Relaxed point defects in BeGeSb2 (I-42d)

Each is one defect in a periodic cell, named by the atoms that it adds and removes. Nearby atoms may have rearranged, and its site needn't be the most stable one. Unless it was free, the lattice is the bulk crystal's, which may come from another functional.

One interstitial F atom (Be12FGe12Sb24, charge +1), loosely relaxed in r2SCAN+rVV10:
49
Lattice="2.9228 -8.7683 -5.872 2.9228 8.7683 -5.872 8.7683 -2.9228 5.872" pbc="T T T"
Be 5.829 -2.959 -8.779
Ge 8.822 -0.025 -8.663
Be 5.662 3.189 -8.68
Sb 4.366 -4.255 -7.301
Sb 7.26 -1.654 -7.299
Sb 4.368 1.643 -7.334
Ge 6.002 -5.867 -5.991
Be 8.748 -2.936 -5.863
Ge 5.843 0.031 -5.859
Ge 11.677 0.028 -5.832
Ge 5.81 5.884 -5.794
Sb 4.615 -7.77 -4.804
Sb 7.47 -4.395 -4.359
Sb 13.315 -4.418 -4.371
Sb 4.212 -1.47 -4.42
Sb 10.044 -1.473 -4.4
Sb 7.521 1.473 -4.425
Sb 4.186 4.365 -4.382
F 3.641 -6.095 -3.977
Be 2.941 -0.005 -2.97
Be 8.771 -0.003 -2.951
Ge 5.906 2.945 -2.993
Be 8.801 -5.858 -2.947
Ge 5.815 -2.924 -2.918
Ge 11.689 -2.912 -2.941
Ge 11.536 3.004 -2.924
Be 8.749 5.885 -2.897
Sb 4.495 1.258 -1.572
Sb 10.247 -4.564 -1.469
Sb 1.476 -1.323 -1.52
Sb 7.333 -1.309 -1.481
Sb 7.297 4.569 -1.453
Sb 10.222 -10.355 -1.441
Sb 7.349 -7.067 -1.434
Sb 4.353 -4.491 -1.367
Sb 10.188 1.298 -1.449
Be 11.608 5.731 -0.075
Be 11.686 -5.855 0.001
Be 5.855 -5.814 -0.005
Ge 8.784 -2.927 0.001
Be 5.884 -0.018 -0.033
Be 11.679 0.01 -0.016
Ge 8.742 2.928 0.015
Sb 10.245 -7.133 1.497
Sb 7.056 -4.293 1.459
Sb 10.412 -1.454 1.467
Sb 4.567 -1.417 1.484
Sb 7.127 1.441 1.468
Ge 8.774 -0.004 2.923

One interstitial F atom (Be12FGe12Sb24, atomic moments summing to 0.5 μB), loosely relaxed in r2SCAN+rVV10:
49
Lattice="2.9228 -8.7683 -5.872 2.9228 8.7683 -5.872 8.7683 -2.9228 5.872" pbc="T T T"
Be 5.828 -2.928 -8.805
Ge 8.826 -0.039 -8.706
Be 5.744 3.126 -8.694
Sb 4.356 -4.175 -7.324
Sb 7.277 -1.655 -7.307
Sb 4.377 1.642 -7.331
Ge 5.949 -5.801 -5.988
Be 8.759 -2.926 -5.859
Ge 5.839 0.015 -5.858
Ge 5.807 5.921 -5.792
Sb 4.713 -7.87 -4.945
Sb 7.467 -4.37 -4.365
Sb 13.31 -4.386 -4.389
Sb 4.198 -1.464 -4.402
Sb 10.046 -1.454 -4.406
Sb 7.507 1.472 -4.418
Sb 4.188 4.376 -4.386
F 3.77 -6.185 -3.89
Be 2.932 0.013 -2.957
Ge 5.889 2.943 -2.971
Be 8.777 -5.845 -2.946
Ge 5.806 -2.92 -2.902
Ge 11.682 -2.904 -2.935
Be 8.76 -0.004 -2.945
Ge 11.592 2.948 -2.934
Be 8.775 5.836 -2.915
Sb 10.193 -10.359 -1.465
Sb 7.308 -7.07 -1.453
Sb 10.223 -4.551 -1.463
Sb 1.448 -1.294 -1.518
Sb 7.307 -1.282 -1.47
Sb 4.45 1.284 -1.529
Sb 7.307 4.571 -1.45
Sb 10.191 1.281 -1.448
Sb 4.343 -4.476 -1.342
Be 11.564 5.763 -0.091
Ge 8.742 -8.725 0.009
Be 5.839 -5.819 -0.002
Be 11.663 -5.836 0.01
Ge 8.762 -2.914 0.007
Be 5.85 -0.01 -0.01
Be 11.684 0.005 -0.011
Ge 8.745 2.922 0.02
Sb 10.292 -7.204 1.496
Sb 7.087 -4.35 1.473
Sb 4.599 -1.457 1.518
Sb 10.402 -1.446 1.474
Sb 7.112 1.448 1.476
Ge 8.769 0.018 2.942

One interstitial F atom (Be32FGe32Sb64, charge -1), relaxed in r2SCAN+rVV10:
129
Lattice="11.6911 11.6911 0 -11.6911 11.6911 0 0 11.6911 11.744" pbc="T T T"
Be -5.838 5.858 0.002
Be 0.011 5.863 0.003
Be 5.818 5.893 0.015
Ge -8.764 8.775 0.007
Ge -2.914 8.765 0.011
Ge 2.929 8.768 0.006
Be 0.008 11.708 0.004
Be 5.855 11.707 0.001
Ge -8.754 14.597 0.008
Ge -2.89 14.612 0.014
Ge 2.93 14.601 0.006
Ge 8.775 14.603 0.009
Be 0.048 17.522 0.015
Ge -2.937 20.452 0.01
Sb -1.285 21.924 1.44
Sb -1.279 4.387 1.455
Sb -4.557 7.306 1.488
Sb 1.29 7.311 1.491
Sb -7.118 10.235 1.454
Sb -1.277 10.233 1.461
Sb 4.574 10.229 1.46
Sb -10.406 13.155 1.488
Sb -4.55 13.156 1.473
Sb 1.284 13.152 1.496
Sb 7.131 13.151 1.492
Sb -1.233 16.045 1.491
Sb -7.123 16.081 1.452
Sb 4.566 16.072 1.457
Sb -4.6 19.031 1.52
Sb 1.292 19 1.485
Be 0 2.938 2.942
Be -5.844 8.783 2.94
Be 0 8.782 2.945
Ge -2.926 11.692 2.937
Ge 2.925 11.681 2.938
Be -5.833 14.633 2.935
Be 5.845 14.627 2.945
Ge -8.762 17.531 2.943
Ge -2.92 17.533 2.921
Ge 2.922 17.528 2.943
Ge 8.769 17.529 2.946
Be -0.01 20.473 2.934
Ge -2.916 23.371 2.939
Ge 2.926 23.378 2.94
Be 5.835 8.803 2.973
Be 0.013 14.606 2.973
Sb -1.456 7.476 4.414
Sb 1.465 10.049 4.414
Sb -4.375 10.05 4.404
Sb -7.296 13.329 4.401
Sb -1.455 13.317 4.42
Sb 4.387 13.32 4.413
Sb -10.227 15.901 4.408
Sb -4.367 15.901 4.406
Sb 1.472 15.89 4.42
Sb 7.309 15.893 4.413
Sb -7.305 19.171 4.42
Sb -1.466 19.164 4.408
Sb 4.39 19.164 4.406
Sb -4.38 21.744 4.419
Sb 1.462 21.738 4.4
Sb -1.459 25.013 4.406
Be -2.908 8.798 5.874
Be 2.926 8.778 5.88
Ge -0.002 11.677 5.892
Be -8.759 14.628 5.868
Be -2.915 14.631 5.874
Be 2.94 14.633 5.882
Ge -5.835 17.525 5.88
Ge 0.002 17.531 5.878
Ge 5.841 17.525 5.886
Be -2.909 20.476 5.877
Be 2.932 20.477 5.869
Ge -5.834 23.378 5.889
Ge 0.008 23.376 5.878
Ge 5.853 23.376 5.876
Be -2.919 26.304 5.873
Ge 0.014 29.224 5.888
Sb -4.201 13.157 7.324
Sb 1.645 13.154 7.325
Sb -10.059 19.02 7.342
Sb -4.201 19.001 7.329
Sb 1.643 19 7.322
Sb 7.489 19.007 7.307
Sb 1.643 24.849 7.327
Sb -4.218 24.851 7.34
Sb -1.636 27.755 7.343
Sb -1.621 10.221 7.378
Sb -7.484 16.078 7.358
Sb -1.635 16.074 7.363
Sb 4.219 16.056 7.378
Sb -7.483 21.919 7.36
Sb -1.635 21.924 7.361
Sb 4.213 21.92 7.359
Be -2.925 11.706 8.802
Be 2.921 11.705 8.811
Ge 0.004 14.608 8.818
Be 2.917 17.546 8.8
Be 8.768 17.549 8.756
Be -8.766 17.558 8.802
Be -2.922 17.551 8.813
Ge -5.845 20.452 8.818
Ge 0.005 20.458 8.813
Ge 5.854 20.454 8.817
Be -2.922 23.399 8.806
Be 2.923 23.396 8.807
Ge -0.004 26.296 8.818
Ge 5.843 26.296 8.811
Ge -5.816 26.317 8.858
Ge -0.028 32.121 8.863
Sb -1.459 12.966 10.277
Sb -4.38 16.242 10.28
Sb 1.471 16.245 10.286
Sb -7.306 18.817 10.284
Sb -1.455 18.82 10.28
Sb 4.369 18.819 10.269
Sb -10.225 22.097 10.266
Sb -4.376 22.096 10.28
Sb 1.465 22.1 10.286
Sb 7.317 22.105 10.281
Sb -7.304 24.654 10.261
Sb -1.463 24.651 10.284
Sb 4.387 24.656 10.282
Sb 1.485 27.935 10.273
Sb -4.346 27.992 10.319
Sb -1.495 30.439 10.32
Be 0.016 11.707 11.743
Be -5.841 23.402 11.741
F -2.919 29.233 11.731
